Relaxed structures from a DFT study of the reaction H(g) + Cl* → HCl(g) (abstraction by a radical) at a surface Si atom on Cl-covered Si0.75Ge0.25(001)-2×1, strained to the lattice of Si (−1.0%)

They can include metastable forms and reference structures, such as a clean host or a free molecule. Learned potentials proposed many of the starting structures, and made any amorphous part.

A slab (Cl16Ge27H32Si85), relaxed in r2SCAN+rVV10 with the first 64 atoms held:
160
Lattice="15.3748 0 0 0 15.3748 0 0 0 25" pbc="T T F"
H 1.922 0.796 6.033
H 5.766 0.796 6.033
H 9.609 0.796 6.033
H 13.453 0.758 6
H 1.922 3.047 6.033
H 5.766 3.047 6.033
H 9.609 3.047 6.033
H 13.453 3.085 6
H 1.922 4.64 6.033
H 5.766 4.64 6.033
H 9.609 4.602 6
H 13.453 4.602 6
H 1.922 6.891 6.033
H 5.766 6.891 6.033
H 9.609 6.929 6
H 13.453 6.929 6
H 1.922 8.446 6
H 5.766 8.483 6.033
H 9.609 8.483 6.033
H 13.453 8.483 6.033
H 5.766 10.735 6.033
H 9.609 10.735 6.033
H 13.453 10.735 6.033
H 1.922 10.773 6
H 1.922 12.327 6.033
H 5.766 12.327 6.033
H 9.609 12.327 6.033
H 13.453 12.327 6.033
H 1.922 14.579 6.033
H 5.766 14.579 6.033
H 9.609 14.579 6.033
H 13.453 14.579 6.033
Si 1.922 1.922 7.009
Si 5.766 1.922 7.009
Si 9.609 1.922 7.009
Ge 13.453 1.922 7.009
Si 1.922 5.766 7.009
Si 5.766 5.766 7.009
Ge 9.609 5.766 7.009
Ge 13.453 5.766 7.009
Ge 1.922 9.609 7.009
Si 5.766 9.609 7.009
Si 9.609 9.609 7.009
Si 13.453 9.609 7.009
Si 1.922 13.453 7.009
Si 5.766 13.453 7.009
Si 9.609 13.453 7.009
Si 13.453 13.453 7.009
Si 0 1.922 8.391
Ge 3.844 1.922 8.391
Si 7.687 1.922 8.391
Si 11.531 1.922 8.391
Ge 0 5.766 8.391
Si 3.844 5.766 8.391
Si 7.687 5.766 8.391
Si 11.531 5.766 8.391
Si 0 9.609 8.391
Si 3.844 9.609 8.391
Si 7.687 9.609 8.391
Si 11.531 9.609 8.391
Ge 0 13.453 8.391
Ge 3.844 13.453 8.391
Si 7.687 13.453 8.391
Si 11.531 13.453 8.391
Si 7.637 3.847 9.739
Si 11.574 3.844 9.74
Si 7.686 11.529 9.741
Si 11.543 11.531 9.742
Si 7.663 0 9.759
Ge 11.561 -0.001 9.794
Si 15.349 0.025 9.779
Si 15.346 3.819 9.775
Si 3.855 3.869 9.77
Si 0.006 7.713 9.763
Si 3.861 7.69 9.751
Ge 7.655 7.686 9.793
Ge 11.544 7.688 9.78
Si 3.853 11.508 9.764
Si 15.372 11.505 9.766
Ge 3.87 15.371 9.843
Si 1.883 0.006 11.115
Si 1.912 3.846 11.068
Ge 9.604 3.846 11.069
Si 1.931 7.69 11.067
Si 9.608 7.694 11.13
Si 1.926 11.523 11.074
Si 9.613 11.529 11.056
Si 9.579 15.371 11.09
Si 13.485 0.009 11.235
Si 5.757 3.85 11.17
Si 13.446 3.81 11.191
Si 5.724 7.688 11.201
Ge 13.496 7.713 11.24
Ge 13.456 11.533 11.212
Ge 5.776 11.551 11.204
Si 5.81 15.353 11.235
Si 1.907 1.94 12.412
Si 9.605 1.902 12.428
Si 1.902 5.766 12.398
Si 9.62 5.779 12.444
Si 1.921 9.603 12.408
Si 9.627 9.628 12.42
Si 1.921 13.444 12.413
Si 9.594 13.443 12.391
Ge 5.743 1.934 12.618
Si 13.424 1.922 12.616
Ge 5.73 5.762 12.624
Si 13.488 13.477 12.623
Ge 13.463 5.723 12.658
Ge 5.773 9.584 12.664
Si 13.46 9.627 12.68
Si 5.792 13.47 12.654
Ge 0.055 1.944 13.934
Si 11.436 1.919 13.892
Si 3.717 1.966 13.892
Si 0.118 5.763 13.926
Si 3.703 5.763 13.899
Si 11.432 5.769 13.928
Si 0.1 9.608 13.904
Si 3.728 9.566 13.911
Si 7.821 9.619 13.923
Si 11.448 9.609 13.913
Si 0.095 13.44 13.902
Si 7.798 13.434 13.905
Si 3.769 13.457 13.874
Ge 11.461 13.455 13.901
Ge 7.773 1.886 13.963
Ge 7.775 5.814 13.963
Ge 3.115 0.011 15.122
Si 10.827 0.019 15.142
Si 10.906 3.838 15.148
Si 3.138 3.859 15.138
Si 0.704 7.693 15.131
Si 3.115 7.669 15.135
Si 10.848 7.695 15.144
Si 0.664 11.526 15.137
Ge 3.118 11.526 15.129
Si 8.408 11.532 15.134
Si 10.821 11.512 15.141
Si 0.664 15.35 15.146
Ge 8.459 3.846 15.222
Si 0.733 3.873 15.176
Si 8.437 7.746 15.182
Si 8.418 15.316 15.167
Cl 11.697 3.819 17.043
Cl 3.915 3.853 17.038
Cl 3.883 0.013 17.142
Cl 11.552 0.019 17.065
Cl 0.058 3.882 17.117
Cl 3.845 7.664 17.055
Cl 11.586 7.701 17.065
Cl 15.362 7.7 17.059
Cl 7.746 7.76 17.116
Cl 7.691 11.54 17.06
Cl 11.518 11.529 17.075
Cl 15.316 11.52 17.057
Cl 7.728 15.294 17.099
Cl 15.339 15.336 17.075
Cl 3.868 11.537 17.155
Cl 7.776 3.844 17.271

A slab (Cl15Ge27H32Si85, net moment 1 μB), relaxed in r2SCAN+rVV10 with the first 64 atoms held:
159
Lattice="15.3748 0 0 0 15.3748 0 0 0 25" pbc="T T F"
H 1.922 0.796 6.033
H 5.766 0.796 6.033
H 9.609 0.796 6.033
H 13.453 0.758 6
H 1.922 3.047 6.033
H 5.766 3.047 6.033
H 9.609 3.047 6.033
H 13.453 3.085 6
H 1.922 4.64 6.033
H 5.766 4.64 6.033
H 9.609 4.602 6
H 13.453 4.602 6
H 1.922 6.891 6.033
H 5.766 6.891 6.033
H 9.609 6.929 6
H 13.453 6.929 6
H 1.922 8.446 6
H 5.766 8.483 6.033
H 9.609 8.483 6.033
H 13.453 8.483 6.033
H 5.766 10.735 6.033
H 9.609 10.735 6.033
H 13.453 10.735 6.033
H 1.922 10.773 6
H 1.922 12.327 6.033
H 5.766 12.327 6.033
H 9.609 12.327 6.033
H 13.453 12.327 6.033
H 1.922 14.579 6.033
H 5.766 14.579 6.033
H 9.609 14.579 6.033
H 13.453 14.579 6.033
Si 1.922 1.922 7.009
Si 5.766 1.922 7.009
Si 9.609 1.922 7.009
Ge 13.453 1.922 7.009
Si 1.922 5.766 7.009
Si 5.766 5.766 7.009
Ge 9.609 5.766 7.009
Ge 13.453 5.766 7.009
Ge 1.922 9.609 7.009
Si 5.766 9.609 7.009
Si 9.609 9.609 7.009
Si 13.453 9.609 7.009
Si 1.922 13.453 7.009
Si 5.766 13.453 7.009
Si 9.609 13.453 7.009
Si 13.453 13.453 7.009
Si 0 1.922 8.391
Ge 3.844 1.922 8.391
Si 7.687 1.922 8.391
Si 11.531 1.922 8.391
Ge 0 5.766 8.391
Si 3.844 5.766 8.391
Si 7.687 5.766 8.391
Si 11.531 5.766 8.391
Si 0 9.609 8.391
Si 3.844 9.609 8.391
Si 7.687 9.609 8.391
Si 11.531 9.609 8.391
Ge 0 13.453 8.391
Ge 3.844 13.453 8.391
Si 7.687 13.453 8.391
Si 11.531 13.453 8.391
Si 7.639 3.847 9.739
Si 11.575 3.843 9.74
Si 7.687 11.53 9.74
Si 11.546 11.531 9.741
Si 7.662 0 9.759
Ge 11.559 -0.001 9.795
Si 15.349 0.025 9.779
Si 15.345 3.819 9.775
Si 3.856 3.869 9.771
Si 0.005 7.713 9.763
Si 3.86 7.689 9.751
Ge 7.656 7.686 9.792
Ge 11.542 7.688 9.781
Si 3.854 11.508 9.764
Si 15.372 11.505 9.765
Ge 3.87 15.371 9.843
Si 1.882 0.006 11.115
Si 1.911 3.845 11.067
Ge 9.605 3.845 11.069
Si 1.93 7.69 11.066
Si 9.606 7.694 11.133
Si 1.926 11.523 11.074
Si 9.616 11.533 11.052
Si 9.577 15.371 11.093
Si 13.484 0.009 11.235
Si 5.759 3.849 11.17
Si 13.447 3.811 11.192
Si 5.724 7.688 11.198
Ge 13.495 7.713 11.242
Ge 13.457 11.531 11.213
Ge 5.778 11.551 11.203
Si 5.81 15.352 11.235
Si 1.905 1.94 12.412
Si 9.603 1.902 12.43
Si 1.899 5.765 12.397
Si 9.62 5.78 12.446
Si 1.92 9.603 12.407
Si 9.629 9.631 12.416
Si 1.92 13.443 12.413
Si 9.592 13.442 12.393
Ge 5.743 1.933 12.619
Si 13.423 1.922 12.617
Ge 5.729 5.763 12.621
Si 13.488 13.476 12.622
Ge 13.46 5.724 12.662
Ge 5.777 9.584 12.662
Si 13.459 9.626 12.683
Si 5.792 13.469 12.655
Ge 0.054 1.944 13.935
Si 11.435 1.919 13.892
Si 3.716 1.966 13.89
Si 0.118 5.765 13.93
Si 3.703 5.761 13.894
Si 11.429 5.77 13.932
Si 0.101 9.606 13.907
Si 3.73 9.568 13.904
Si 7.823 9.611 13.919
Si 11.446 9.61 13.913
Si 0.094 13.44 13.903
Si 7.797 13.43 13.911
Si 3.769 13.457 13.872
Ge 11.459 13.455 13.9
Ge 7.771 1.883 13.968
Ge 7.771 5.815 13.965
Ge 3.115 0.011 15.121
Si 10.829 0.018 15.141
Si 10.905 3.838 15.148
Si 3.137 3.858 15.137
Si 0.714 7.693 15.135
Si 3.125 7.67 15.127
Si 10.839 7.698 15.146
Si 0.664 11.526 15.137
Ge 3.119 11.526 15.126
Si 8.408 11.522 15.131
Si 10.821 11.513 15.14
Si 0.664 15.35 15.147
Ge 8.457 3.847 15.219
Si 0.732 3.873 15.176
Si 8.445 7.745 15.168
Si 8.42 15.313 15.169
Cl 11.693 3.815 17.044
Cl 3.915 3.853 17.037
Cl 3.89 7.664 17.038
Cl 11.633 7.706 17.049
Cl 3.886 0.013 17.14
Cl 11.556 0.018 17.064
Cl 0.059 3.881 17.118
Cl 0.013 7.7 17.069
Cl 7.695 11.48 17.061
Cl 11.518 11.533 17.074
Cl 15.319 11.521 17.059
Cl 7.734 15.287 17.104
Cl 15.342 15.336 17.076
Cl 3.868 11.538 17.153
Cl 7.774 3.895 17.271
